Relaxed structures from a DFT study of Mn substituting for Ti at the (011) twin boundary in C54 TiSi2

They can include metastable forms and reference structures, such as a clean host or a free molecule. Learned potentials proposed many of the starting structures, and made any amorphous part.

A periodic cell (1 Mn, 64 Si and 31 Ti atoms, net moment 1.5 μB), relaxed in r2SCAN:
96
Lattice="9.5577 0 0 4.7789 8.228 8.5215 4.7789 -8.228 8.5215" pbc="T T T"
Si 3.583 -0.725 2.129
Si 8.362 -0.728 2.129
Si 5.974 0.718 2.132
Si 10.749 0.718 2.129
Ti 3.582 2.054 2.129
Ti 8.361 2.054 2.128
Ti 7.169 -4.102 4.262
Si 4.772 -2.775 4.262
Si 9.552 -2.791 4.262
Si 7.161 -1.33 4.263
Si 11.944 -1.335 4.259
Ti 4.775 0.005 4.262
Ti 9.553 0.002 4.262
Si 7.165 1.339 4.266
Si 11.94 1.331 4.261
Si 4.782 2.784 4.262
Si 9.557 2.777 4.266
Ti 2.39 4.115 4.261
Si 8.362 -4.844 6.384
Si 13.138 -4.836 6.388
Si 5.967 -3.389 6.393
Si 10.747 -3.395 6.386
Ti 8.355 -2.062 6.387
Ti 13.134 -2.056 6.392
Si 5.968 -0.72 6.395
Si 10.746 -0.724 6.388
Si 8.357 0.721 6.393
Si 13.138 0.731 6.397
Ti 5.964 2.057 6.404
Ti 10.757 2.051 6.403
Si 8.365 3.392 6.392
Si 13.142 3.383 6.395
Si 5.976 4.839 6.389
Si 10.755 4.833 6.396
Ti 3.588 6.166 6.391
Ti 7.169 -8.223 8.521
Ti 11.948 -8.226 8.52
Si 4.779 -6.89 8.514
Si 9.562 -6.897 8.519
Si 11.943 -5.45 8.515
Si 7.161 -5.444 8.52
Ti 9.555 -4.113 8.521
Ti 14.332 -4.109 8.52
Si 7.167 -2.779 8.521
Si 11.941 -2.785 8.518
Si 9.551 -1.338 8.518
Si 14.33 -1.321 8.518
Ti 7.149 0.017 8.532
Ti 11.947 -0.007 8.52
Si 9.559 1.336 8.522
Si 7.162 2.778 8.523
Ti 9.573 4.102 8.532
Ti 14.333 4.125 8.52
Si 11.949 5.436 8.518
Si 7.171 5.452 8.517
Si 4.781 6.898 8.519
Si 9.556 6.893 8.523
Si 14.314 1.334 8.563
Si 11.965 2.78 8.563
Si 10.753 -4.833 10.649
Ti 10.752 -2.054 10.649
Si 10.746 0.711 10.636
Si 5.978 3.404 10.636
Ti 15.527 6.163 10.649
Si 15.528 -4.833 10.652
Si 8.361 -3.389 10.652
Si 13.14 -3.387 10.651
Ti 15.528 -2.055 10.651
Si 8.362 -0.725 10.65
Si 13.141 -0.733 10.65
Si 15.536 0.71 10.667
Ti 8.361 2.055 10.65
Mn 13.139 2.054 10.65
Si 10.745 3.404 10.666
Si 8.361 4.838 10.652
Si 13.14 4.848 10.651
Ti 10.752 6.163 10.651
Si 11.967 1.335 12.739
Si 14.313 2.78 12.74
Ti 11.948 -4.109 12.783
Si 9.557 -2.778 12.778
Si 14.339 -2.784 12.783
Si 7.17 -1.338 12.785
Si 11.948 -1.32 12.784
Ti 9.573 0.017 12.772
Ti 14.333 -0.005 12.783
Si 16.722 1.337 12.778
Si 9.559 2.778 12.779
Ti 16.708 4.102 12.771
Ti 13.146 -2.057 14.909
Si 10.755 -0.719 14.906
Si 15.535 -0.726 14.913
Si 8.365 0.722 14.911
Si 13.141 0.731 14.907
Ti 10.757 2.058 14.897
Ti 15.522 2.051 14.896

A periodic cell (1 Mn, 128 Si and 63 Ti atoms, net moment 1.5 μB), relaxed in r2SCAN with the first 40 atoms held:
192
Lattice="9.5577 5.9227 0 -9.5577 5.9227 0 0 0 23.9105" pbc="T T T"
Ti -0.637 1.711 0
Ti -4.143 4.672 0
Ti 0.637 4.673 0
Ti 5.416 4.672 0
Ti -5.416 7.634 0
Ti -0.637 7.634 0
Ti 4.142 7.634 0
Ti 0.637 10.595 0
Si -3 2.649 1.154
Si 1.779 2.649 1.154
Si -6.558 5.611 1.154
Si -1.779 5.611 1.154
Si 3 5.611 1.154
Si 7.779 5.611 1.154
Si -3 8.572 1.154
Si 1.779 8.572 1.154
Si 0.604 0.649 1.992
Si -5.383 3.61 1.992
Si -0.604 3.61 1.992
Si 4.175 3.611 1.992
Si -4.175 6.572 1.992
Si 0.604 6.572 1.992
Si 5.383 6.572 1.992
Si -0.604 9.533 1.992
Si 0.604 0.649 21.918
Si -5.383 3.61 21.918
Si -0.604 3.61 21.918
Si 4.175 3.611 21.918
Si -4.175 6.572 21.918
Si 0.604 6.572 21.918
Si 5.383 6.572 21.918
Si -0.604 9.533 21.918
Si -3 2.649 22.756
Si 1.779 2.649 22.756
Si -6.558 5.611 22.756
Si -1.779 5.611 22.756
Si 3 5.611 22.756
Si 7.779 5.611 22.756
Si -3 8.572 22.756
Si 1.779 8.572 22.756
Ti -1.779 1.573 3.029
Ti -2.999 4.536 3.031
Ti 1.779 4.533 3.03
Ti 6.557 4.534 3.033
Ti -6.558 7.495 3.031
Ti -1.777 7.496 3.029
Ti 3 7.498 3.029
Ti 1.777 10.456 3.03
Si 0.587 2.5 3.983
Si -5.368 5.467 3.983
Si -0.588 5.465 3.981
Si 4.192 5.471 3.975
Si -4.19 8.426 3.975
Si 0.591 8.427 3.985
Si 5.366 8.424 3.979
Si -0.59 11.385 3.981
Si -1.782 3.517 5.026
Si 2.996 3.516 5.019
Si -7.772 6.478 5.029
Si -2.989 6.479 5.025
Si 1.792 6.481 5.023
Si 6.57 6.481 5.032
Si 2.992 9.436 5.029
Si -1.789 9.45 5.032
Ti -0.602 1.468 5.987
Ti -4.181 4.436 5.981
Ti 0.601 4.439 5.978
Ti 5.38 4.434 5.97
Ti -5.369 7.4 5.981
Ti -0.597 7.399 5.982
Ti 4.193 7.39 5.986
Ti 0.581 10.361 5.998
Si -2.988 2.384 6.927
Si 1.796 2.4 6.928
Si -6.563 5.356 6.932
Si -1.784 5.354 6.932
Si 2.998 5.358 6.929
Si -2.989 8.312 6.922
Si 1.79 8.314 6.932
Si 7.75 5.326 6.959
Si 0.598 0.453 7.968
Si -5.366 3.406 7.979
Si -0.583 3.406 7.966
Si 4.201 3.414 7.963
Si 5.387 6.344 8.007
Si -4.184 6.376 7.987
Si 0.59 6.363 7.976
Si -0.577 9.31 7.978
Ti -1.776 1.388 8.93
Ti -2.995 4.339 8.923
Ti 1.794 4.34 8.925
Mn 6.541 4.355 8.923
Ti -6.539 7.321 8.927
Ti -1.78 7.299 8.923
Ti 3.016 7.287 8.923
Ti 1.771 10.264 8.925
Si 5.391 8.214 9.949
Si -4.155 8.252 9.935
Si -0.581 11.212 9.947
Si 0.603 2.313 9.959
Si -5.382 5.266 9.956
Si -0.6 5.267 9.961
Si 4.162 5.261 9.975
Si 0.605 8.227 9.965
Si -1.777 3.274 10.801
Si 3 3.258 10.801
Si -7.774 6.236 10.798
Si -3.004 6.229 10.792
Si 1.784 6.229 10.8
Si 6.563 6.199 10.78
Si -1.806 9.239 10.759
Si 3.001 9.187 10.794
Ti -0.644 1.239 11.946
Ti -4.142 4.2 11.949
Ti -5.408 7.171 11.945
Ti -0.649 7.174 11.941
Ti 4.148 7.162 11.95
Ti 0.614 10.128 11.932
Ti 0.637 4.21 11.953
Ti 5.413 4.203 11.963
Si -1.773 3.27 13.106
Si 3.003 3.269 13.107
Si -7.788 6.226 13.103
Si -3.003 6.233 13.097
Si 1.777 6.231 13.105
Si 6.555 6.23 13.103
Si -1.785 9.206 13.081
Si 2.996 9.191 13.101
Si 0.602 2.304 13.944
Si -5.386 5.27 13.938
Si -0.609 5.273 13.939
Si 4.171 5.27 13.949
Si -4.179 8.227 13.946
Si 0.599 8.228 13.939
Si 5.378 8.229 13.947
Si -0.606 11.187 13.945
Ti -1.78 1.384 14.975
Ti -3.003 4.343 14.974
Ti 1.775 4.342 14.978
Ti 6.555 4.342 14.972
Ti -6.561 7.305 14.974
Ti -1.783 7.31 14.97
Ti 2.996 7.309 14.974
Ti 1.774 10.264 14.978
Si 0.587 0.451 15.93
Si -5.371 3.409 15.931
Si -0.593 3.41 15.931
Si 4.186 3.409 15.932
Si -4.193 6.371 15.93
Si 0.585 6.374 15.929
Si 5.367 6.372 15.931
Si -0.594 9.336 15.926
Si -2.993 2.399 16.973
Si 1.786 2.398 16.974
Si -6.569 5.359 16.974
Si -1.791 5.359 16.973
Si 2.988 5.36 16.974
Si 7.766 5.358 16.974
Si -2.993 8.322 16.972
Si 1.785 8.321 16.974
Ti -0.598 1.476 17.93
Ti -4.186 4.442 17.926
Ti 0.594 4.443 17.925
Ti 5.372 4.442 17.927
Ti -5.376 7.399 17.931
Ti -0.598 7.399 17.93
Ti 4.182 7.399 17.931
Ti 0.594 10.365 17.925
Si -1.789 3.52 18.884
Si 2.99 3.519 18.885
Si -7.771 6.481 18.883
Si -2.992 6.482 18.883
Si 1.787 6.482 18.884
Si 6.565 6.482 18.883
Si -1.79 9.442 18.884
Si 2.99 9.442 18.884
Si 0.588 2.507 19.927
Si -5.368 5.468 19.928
Si -0.59 5.467 19.928
Si 4.189 5.468 19.929
Si -4.191 8.43 19.928
Si 0.588 8.429 19.927
Si 5.367 8.431 19.928
Si -0.59 11.389 19.928
Ti -1.779 1.575 20.88
Ti -3 4.534 20.883
Ti 1.778 4.534 20.883
Ti 6.558 4.534 20.882
Ti -6.558 7.498 20.88
Ti -1.779 7.498 20.88
Ti 2.999 7.498 20.88
Ti 1.779 10.456 20.883

A periodic cell (1 Mn, 128 Si and 63 Ti atoms, net moment 2.1 μB), relaxed in r2SCAN with the first 40 atoms held:
192
Lattice="9.5577 5.9227 0 -9.5577 5.9227 0 0 0 23.9105" pbc="T T T"
Ti -0.637 1.711 0
Ti -4.143 4.672 0
Ti 0.637 4.673 0
Ti 5.416 4.672 0
Ti -5.416 7.634 0
Ti -0.637 7.634 0
Ti 4.142 7.634 0
Ti 0.637 10.595 0
Si -3 2.649 1.154
Si 1.779 2.649 1.154
Si -6.558 5.611 1.154
Si -1.779 5.611 1.154
Si 3 5.611 1.154
Si 7.779 5.611 1.154
Si -3 8.572 1.154
Si 1.779 8.572 1.154
Si 0.604 0.649 1.992
Si -5.383 3.61 1.992
Si -0.604 3.61 1.992
Si 4.175 3.611 1.992
Si -4.175 6.572 1.992
Si 0.604 6.572 1.992
Si 5.383 6.572 1.992
Si -0.604 9.533 1.992
Si 0.604 0.649 21.918
Si -5.383 3.61 21.918
Si -0.604 3.61 21.918
Si 4.175 3.611 21.918
Si -4.175 6.572 21.918
Si 0.604 6.572 21.918
Si 5.383 6.572 21.918
Si -0.604 9.533 21.918
Si -3 2.649 22.756
Si 1.779 2.649 22.756
Si -6.558 5.611 22.756
Si -1.779 5.611 22.756
Si 3 5.611 22.756
Si 7.779 5.611 22.756
Si -3 8.572 22.756
Si 1.779 8.572 22.756
Ti -1.78 1.574 3.029
Ti -3 4.534 3.028
Ti 1.779 4.535 3.029
Ti 6.558 4.535 3.028
Ti -6.557 7.497 3.029
Ti -1.779 7.497 3.028
Ti 2.999 7.497 3.03
Ti 1.778 10.457 3.029
Si 0.589 2.505 3.982
Si -5.368 5.466 3.978
Si -0.589 5.467 3.981
Si 4.19 5.467 3.979
Si -4.19 8.43 3.982
Si 0.587 8.428 3.982
Si 5.367 8.43 3.982
Si -0.59 11.39 3.979
Si -1.789 3.518 5.023
Si 2.991 3.52 5.025
Si -7.769 6.479 5.023
Si -2.991 6.479 5.022
Si 1.787 6.482 5.027
Si 6.565 6.48 5.024
Si -1.787 9.442 5.024
Si 2.991 9.443 5.025
Ti -0.596 1.479 5.981
Ti -4.185 4.44 5.981
Ti 0.596 4.439 5.98
Ti 5.374 4.441 5.982
Ti -5.375 7.399 5.98
Ti -0.598 7.4 5.986
Ti 4.18 7.4 5.98
Ti 0.596 10.363 5.978
Si -2.993 2.4 6.935
Si 1.788 2.397 6.934
Si -6.569 5.357 6.935
Si -1.791 5.358 6.93
Si 2.991 5.359 6.936
Si 7.766 5.36 6.931
Si -2.991 8.324 6.931
Si 1.787 8.319 6.935
Si 0.594 0.45 7.975
Si -5.371 3.412 7.982
Si -0.589 3.414 7.979
Si 4.19 3.413 7.977
Si -4.187 6.373 7.976
Si 0.589 6.38 7.99
Si 5.365 6.373 7.983
Si -0.591 9.341 7.98
Ti -1.781 1.384 8.929
Ti -2.997 4.344 8.932
Ti 1.777 4.338 8.928
Ti 6.563 4.339 8.931
Ti -6.556 7.305 8.93
Ti -1.776 7.3 8.921
Ti 2.986 7.309 8.948
Ti 1.774 10.262 8.934
Si 0.606 2.297 9.963
Si -5.376 5.271 9.962
Si -0.601 5.258 9.956
Si 4.177 5.263 9.963
Si -4.166 8.231 9.965
Si 0.582 8.206 9.962
Si 5.384 8.228 9.966
Si -0.602 11.188 9.955
Si -1.778 3.265 10.806
Si 2.999 3.263 10.803
Si -7.775 6.224 10.803
Si -3.001 6.227 10.797
Si 1.792 6.201 10.805
Si 6.561 6.224 10.803
Si -1.75 9.194 10.812
Si 3.004 9.198 10.806
Ti -0.632 1.239 11.957
Ti -4.13 4.213 11.955
Ti 0.637 4.181 11.956
Ti 5.428 4.19 11.956
Ti -5.401 7.173 11.957
Mn -0.623 7.176 11.957
Ti 4.14 7.167 11.956
Ti 0.623 10.132 11.956
Si -1.777 3.266 13.105
Si 3 3.264 13.109
Si -7.776 6.222 13.11
Si -3.002 6.227 13.115
Si 1.792 6.2 13.107
Si 6.56 6.223 13.109
Si -1.749 9.195 13.1
Si 3.005 9.198 13.105
Si 0.605 2.297 13.95
Si -5.377 5.272 13.949
Si 4.176 5.264 13.947
Si -4.166 8.231 13.947
Si 0.582 8.206 13.95
Si 5.384 8.227 13.946
Si -0.602 5.26 13.954
Si -0.603 11.19 13.956
Ti -1.781 1.386 14.981
Ti -2.997 4.343 14.98
Ti 1.777 4.338 14.984
Ti 6.562 4.338 14.981
Ti -6.556 7.306 14.979
Ti -1.776 7.3 14.989
Ti 2.985 7.31 14.961
Ti 1.773 10.261 14.979
Si 0.593 0.449 15.937
Si -5.371 3.411 15.928
Si -0.589 3.413 15.931
Si 4.189 3.412 15.934
Si -4.187 6.372 15.936
Si 0.588 6.38 15.922
Si 5.365 6.372 15.929
Si -0.592 9.34 15.931
Si -2.993 2.401 16.975
Si 1.787 2.398 16.975
Si -6.569 5.356 16.977
Si -1.791 5.356 16.982
Si 2.991 5.357 16.976
Si 7.765 5.359 16.981
Si -2.992 8.324 16.98
Si 1.786 8.32 16.975
Ti -0.596 1.477 17.932
Ti -4.185 4.442 17.928
Ti 0.596 4.441 17.929
Ti 5.374 4.443 17.927
Ti -5.375 7.397 17.932
Ti -0.598 7.399 17.926
Ti 4.18 7.398 17.932
Ti 0.596 10.364 17.932
Si -1.789 3.517 18.889
Si 2.992 3.52 18.886
Si -7.77 6.481 18.887
Si -2.992 6.48 18.888
Si 1.787 6.483 18.882
Si 6.565 6.481 18.886
Si -1.787 9.441 18.887
Si 2.991 9.442 18.886
Si 0.59 2.506 19.929
Si -5.368 5.467 19.931
Si -0.589 5.468 19.928
Si 4.19 5.467 19.93
Si -4.19 8.431 19.929
Si 0.587 8.428 19.929
Si 5.366 8.431 19.929
Si -0.589 11.39 19.931
Ti -1.779 1.575 20.881
Ti -3 4.534 20.884
Ti 1.779 4.534 20.883
Ti 6.558 4.534 20.884
Ti -6.557 7.498 20.881
Ti -1.779 7.497 20.881
Ti 3 7.497 20.88
Ti 1.778 10.457 20.883

A slab (1 Mn, 128 Si and 63 Ti atoms, net moment 2.1 μB), relaxed in r2SCAN with the first 40 atoms held:
192
Lattice="9.5577 5.9227 0 -9.5577 5.9227 0 0 0 36.36" pbc="T T F"
Si 0.636 0.672 14.702
Si -5.349 3.63 14.705
Si -0.57 3.63 14.705
Si 4.209 3.63 14.705
Si -4.143 6.595 14.702
Si 0.636 6.595 14.702
Si 5.415 6.595 14.702
Si -0.57 9.553 14.705
Si -2.964 2.669 15.547
Si 1.815 2.669 15.547
Si -6.527 5.633 15.548
Si -1.748 5.633 15.548
Si 3.031 5.633 15.548
Si 7.81 5.633 15.548
Si -2.964 8.592 15.547
Si 1.815 8.592 15.547
Ti -0.604 1.732 16.701
Ti -4.108 4.691 16.7
Ti 0.671 4.692 16.7
Ti 5.45 4.691 16.7
Ti -5.383 7.656 16.701
Ti -0.604 7.655 16.701
Ti 4.175 7.655 16.701
Ti 0.671 10.614 16.7
Si -2.963 2.673 17.856
Si 1.816 2.673 17.856
Si -6.526 5.635 17.856
Si -1.747 5.635 17.856
Si 3.032 5.635 17.856
Si 7.811 5.635 17.856
Si -2.963 8.596 17.856
Si 1.816 8.596 17.856
Si 0.637 0.671 18.694
Si -5.348 3.632 18.695
Si -0.569 3.632 18.695
Si 4.21 3.632 18.695
Si -4.142 6.594 18.694
Si 0.637 6.594 18.694
Si 5.416 6.594 18.694
Si -0.569 9.555 18.695
Si 0.413 2.45 6.791
Si 4.355 4.788 6.914
Si -0.552 4.946 6.896
Si -5.37 5.16 6.92
Si 0.542 8.132 6.869
Si 5.293 8.156 6.877
Si -4.139 8.381 6.891
Si -0.697 10.987 6.96
Ti -1.814 1.398 7.712
Ti 3.019 7.236 7.74
Ti -1.783 7.288 7.725
Ti -6.562 7.417 7.713
Ti 1.776 10.266 7.744
Ti -2.99 4.335 7.777
Ti 1.845 4.305 7.827
Mn 6.594 4.328 8.033
Si 0.592 0.507 8.602
Si -4.177 6.43 8.615
Si 0.612 6.355 8.616
Si 5.426 6.365 8.617
Si -5.397 3.422 8.657
Si -0.595 9.301 8.721
Si -0.603 3.39 8.789
Si 4.189 3.378 8.877
Si -2.977 2.416 9.737
Si -6.558 5.437 9.699
Si -1.781 5.397 9.737
Si 1.809 8.343 9.708
Si 1.8 2.411 9.761
Si 3.021 5.407 9.776
Si 7.811 5.398 9.768
Si -2.949 8.335 9.76
Ti -0.564 1.491 10.717
Ti -4.165 4.463 10.694
Ti 0.631 4.468 10.729
Ti -5.336 7.41 10.726
Ti -0.566 7.397 10.704
Ti 4.222 7.413 10.699
Ti 0.622 10.384 10.695
Ti 5.422 4.463 10.763
Si -1.77 3.517 11.683
Si 3.016 3.508 11.702
Si -7.735 6.486 11.68
Si -2.956 6.479 11.688
Si 1.826 6.493 11.688
Si 6.603 6.505 11.686
Si -1.749 9.439 11.686
Si 3.005 9.443 11.657
Si 0.622 2.513 12.725
Si -5.339 5.472 12.713
Si -0.562 5.476 12.721
Si 4.215 5.485 12.73
Si -4.15 8.435 12.73
Si 0.622 8.446 12.705
Si 5.395 8.45 12.71
Si -0.551 11.4 12.717
Ti -1.743 1.59 13.674
Ti -2.968 4.552 13.671
Ti 1.809 4.553 13.672
Ti 6.591 4.554 13.669
Ti -6.523 7.508 13.674
Ti -1.742 7.511 13.674
Ti 3.033 7.518 13.67
Ti 1.814 10.474 13.667
Ti -1.744 1.596 19.73
Ti -2.966 4.557 19.727
Ti 1.812 4.557 19.727
Ti 6.591 4.557 19.728
Ti -6.523 7.518 19.73
Ti -1.744 7.519 19.73
Ti 3.034 7.518 19.73
Ti 1.812 10.479 19.727
Si 0.624 2.53 20.684
Si -5.335 5.488 20.681
Si -0.555 5.488 20.682
Si 4.223 5.488 20.681
Si -4.155 8.453 20.684
Si 0.624 8.453 20.684
Si 5.402 8.453 20.684
Si -0.556 11.411 20.681
Si -1.756 3.541 21.725
Si 3.023 3.541 21.725
Si -7.737 6.497 21.721
Si -2.958 6.497 21.721
Si 1.821 6.497 21.721
Si 6.599 6.497 21.721
Si -1.756 9.464 21.725
Si 3.023 9.464 21.725
Ti -0.562 1.498 22.678
Ti -4.153 4.461 22.681
Ti 0.626 4.46 22.681
Ti 5.405 4.46 22.681
Ti -5.341 7.421 22.678
Ti -0.562 7.421 22.678
Ti 4.216 7.421 22.678
Ti 0.626 10.383 22.681
Si -2.954 2.423 23.635
Si 1.825 2.423 23.635
Si -6.539 5.382 23.639
Si -1.76 5.382 23.639
Si 3.019 5.382 23.639
Si 7.798 5.382 23.639
Si -2.954 8.345 23.635
Si 1.825 8.345 23.635
Si 0.633 0.457 24.667
Si -5.336 3.437 24.684
Si -0.557 3.438 24.684
Si 4.222 3.437 24.684
Si -4.146 6.38 24.667
Si 0.633 6.379 24.667
Si 5.412 6.38 24.667
Si -0.557 9.36 24.684
Ti -1.743 1.41 25.631
Ti -6.522 7.333 25.631
Ti -1.743 7.333 25.631
Ti 3.036 7.333 25.631
Ti -2.956 4.34 25.655
Ti 1.823 4.34 25.655
Ti 6.602 4.34 25.655
Ti 1.823 10.263 25.655
Si 0.664 2.295 26.633
Si -5.356 5.305 26.633
Si -0.577 5.305 26.633
Si 4.202 5.305 26.633
Si -4.115 8.217 26.634
Si 0.664 8.217 26.633
Si 5.443 8.217 26.633
Si -0.577 11.228 26.633
Si -7.723 6.26 27.54
Si -2.945 6.259 27.54
Si 1.834 6.26 27.54
Si 6.613 6.26 27.54
Si -1.722 3.275 27.624
Si 3.057 3.276 27.624
Si -1.722 9.198 27.624
Si 3.057 9.198 27.624
Ti -0.564 1.225 28.612
Ti -4.158 4.274 28.557
Ti 0.62 4.274 28.557
Ti 5.399 4.274 28.557
Ti -5.343 7.148 28.612
Ti -0.564 7.148 28.612
Ti 4.215 7.148 28.612
Ti 0.62 10.197 28.557
Si -3.042 2.279 29.453
Si 1.737 2.279 29.453
Si -3.041 8.201 29.453
Si 1.737 8.201 29.453
Si -7.386 5.94 29.86
Si -2.608 5.94 29.86
Si 2.172 5.94 29.86
Si 6.95 5.94 29.86

A slab (128 Si and 64 Ti atoms), relaxed in r2SCAN with the first 40 atoms held:
192
Lattice="9.5577 5.9227 0 -9.5577 5.9227 0 0 0 36.36" pbc="T T F"
Si 0.636 0.672 14.702
Si -5.349 3.63 14.705
Si -0.57 3.63 14.705
Si 4.209 3.63 14.705
Si -4.143 6.595 14.702
Si 0.636 6.595 14.702
Si 5.415 6.595 14.702
Si -0.57 9.553 14.705
Si -2.964 2.669 15.547
Si 1.815 2.669 15.547
Si -6.527 5.633 15.548
Si -1.748 5.633 15.548
Si 3.031 5.633 15.548
Si 7.81 5.633 15.548
Si -2.964 8.592 15.547
Si 1.815 8.592 15.547
Ti -0.604 1.732 16.701
Ti -4.108 4.691 16.7
Ti 0.671 4.692 16.7
Ti 5.45 4.691 16.7
Ti -5.383 7.656 16.701
Ti -0.604 7.655 16.701
Ti 4.175 7.655 16.701
Ti 0.671 10.614 16.7
Si -2.963 2.673 17.856
Si 1.816 2.673 17.856
Si -6.526 5.635 17.856
Si -1.747 5.635 17.856
Si 3.032 5.635 17.856
Si 7.811 5.635 17.856
Si -2.963 8.596 17.856
Si 1.816 8.596 17.856
Si 0.637 0.671 18.694
Si -5.348 3.632 18.695
Si -0.569 3.632 18.695
Si 4.21 3.632 18.695
Si -4.142 6.594 18.694
Si 0.637 6.594 18.694
Si 5.416 6.594 18.694
Si -0.569 9.555 18.695
Si 0.439 2.38 6.819
Si -4.312 8.295 6.814
Si 4.235 4.9 6.885
Si -0.551 4.975 6.9
Si -5.326 5.108 6.905
Si 0.541 8.154 6.869
Si 5.29 8.177 6.868
Si -0.528 11.013 6.896
Ti -1.797 1.393 7.733
Ti -1.79 7.311 7.733
Ti 2.996 7.277 7.734
Ti -6.581 7.353 7.726
Ti -2.972 4.335 7.781
Ti 1.825 4.313 7.805
Ti 6.622 4.323 7.787
Ti 1.82 10.263 7.762
Si 0.609 0.49 8.635
Si -4.175 6.413 8.638
Si 0.609 6.374 8.626
Si 5.392 6.373 8.618
Si -5.378 3.418 8.696
Si -0.575 9.336 8.698
Si -0.606 3.395 8.774
Si 4.196 3.387 8.791
Si -2.977 2.424 9.737
Si -6.549 5.418 9.73
Si -1.776 5.41 9.742
Si 7.801 5.412 9.744
Si -2.961 8.346 9.743
Si 1.813 8.348 9.723
Si 1.808 2.421 9.757
Si 3.014 5.404 9.754
Ti -0.561 1.49 10.722
Ti -4.159 4.462 10.712
Ti 0.626 4.466 10.726
Ti 5.414 4.465 10.729
Ti -5.341 7.41 10.722
Ti -0.561 7.411 10.705
Ti 4.219 7.412 10.703
Ti 0.627 10.383 10.712
Si -1.771 3.515 11.684
Si 3.016 3.512 11.695
Si -7.734 6.485 11.686
Si -2.956 6.486 11.687
Si 1.826 6.489 11.686
Si 6.607 6.489 11.684
Si -1.76 9.437 11.684
Si 3.011 9.439 11.674
Si 0.623 2.519 12.722
Si -5.338 5.474 12.719
Si -0.562 5.478 12.721
Si 4.22 5.481 12.72
Si -4.153 8.44 12.721
Si 0.623 8.443 12.712
Si 5.399 8.444 12.712
Si -0.557 11.4 12.718
Ti -1.744 1.59 13.672
Ti -2.969 4.552 13.671
Ti 1.811 4.554 13.672
Ti 6.591 4.553 13.67
Ti -6.522 7.511 13.673
Ti -1.743 7.513 13.672
Ti 3.034 7.514 13.671
Ti 1.811 10.474 13.67
Ti -1.744 1.596 19.73
Ti -2.966 4.557 19.727
Ti 1.813 4.557 19.727
Ti 6.591 4.557 19.727
Ti -6.523 7.519 19.73
Ti -1.744 7.519 19.73
Ti 3.035 7.519 19.73
Ti 1.813 10.48 19.727
Si 0.624 2.53 20.684
Si -5.334 5.488 20.682
Si -0.555 5.488 20.682
Si 4.223 5.488 20.681
Si -4.155 8.453 20.684
Si 0.624 8.453 20.684
Si 5.402 8.453 20.684
Si -0.555 11.411 20.681
Si -1.756 3.542 21.725
Si 3.023 3.542 21.725
Si -7.737 6.498 21.721
Si -2.958 6.498 21.721
Si 1.821 6.497 21.721
Si 6.6 6.498 21.721
Si -1.756 9.464 21.725
Si 3.023 9.464 21.725
Ti -0.562 1.499 22.678
Ti -4.153 4.461 22.681
Ti 0.626 4.461 22.681
Ti 5.405 4.461 22.681
Ti -5.341 7.422 22.678
Ti -0.562 7.421 22.678
Ti 4.217 7.421 22.678
Ti 0.626 10.384 22.681
Si -2.954 2.423 23.635
Si 1.825 2.423 23.635
Si -6.539 5.383 23.639
Si -1.76 5.383 23.639
Si 3.019 5.383 23.639
Si 7.798 5.383 23.639
Si -2.954 8.346 23.635
Si 1.825 8.346 23.635
Si 0.633 0.457 24.667
Si -5.336 3.438 24.684
Si -0.557 3.438 24.684
Si 4.222 3.438 24.684
Si -4.146 6.38 24.667
Si 0.633 6.38 24.667
Si 5.412 6.38 24.667
Si -0.557 9.361 24.684
Ti -1.743 1.411 25.63
Ti -6.522 7.333 25.63
Ti -1.743 7.333 25.63
Ti 3.036 7.333 25.63
Ti -2.955 4.341 25.654
Ti 1.824 4.341 25.654
Ti 6.603 4.341 25.655
Ti 1.824 10.263 25.654
Si 0.665 2.296 26.633
Si -5.355 5.306 26.633
Si -0.576 5.306 26.633
Si 4.203 5.306 26.633
Si -4.114 8.218 26.633
Si 0.665 8.218 26.633
Si 5.444 8.218 26.634
Si -0.576 11.229 26.633
Si -7.723 6.26 27.54
Si -2.944 6.26 27.54
Si 1.835 6.26 27.54
Si 6.613 6.26 27.54
Si -1.721 3.276 27.624
Si 3.058 3.276 27.624
Si -1.721 9.199 27.624
Si 3.058 9.199 27.624
Ti -0.564 1.226 28.611
Ti -4.158 4.276 28.558
Ti 0.621 4.276 28.558
Ti 5.4 4.276 28.558
Ti -5.343 7.149 28.611
Ti -0.564 7.149 28.611
Ti 4.215 7.149 28.611
Ti 0.621 10.198 28.558
Si -3.043 2.28 29.452
Si 1.736 2.279 29.452
Si -3.042 8.202 29.452
Si 1.737 8.202 29.452
Si -7.385 5.942 29.86
Si -2.606 5.942 29.86
Si 2.173 5.942 29.86
Si 6.951 5.942 29.86
